Relaxed crystal structures

RbAg3Te2 (P-1), relaxed in r2SCAN+rVV10:
{"group": "P-1", "cell": {"a": 8.953, "b": 4.563, "c": 9.197, "alpha": 91.33, "beta": 111.66, "gamma": 103.6}, "sites": [["Rb", "2i", 0.7304, 0.8739, 0.9526], ["Ag", "2i", 0.1227, 0.0799, 0.4136], ["Ag", "2i", 0.1711, 0.6134, 0.6252], ["Ag", "2i", 0.3844, 0.6955, 0.4595], ["Te", "2i", 0.4039, 0.2153, 0.7037], ["Te", "2i", 0.0437, 0.534, 0.2226]]}

KAu3Po2 (P-3m1), relaxed in r2SCAN+rVV10:
{"group": "P-3m1", "cell": {"a": 5.984, "c": 6.222}, "sites": [["K", "1a", 0, 0, 0], ["Au", "3f", 0.5, 0, 0.5], ["Po", "2d", "1/3", "2/3", 0.1599]]}
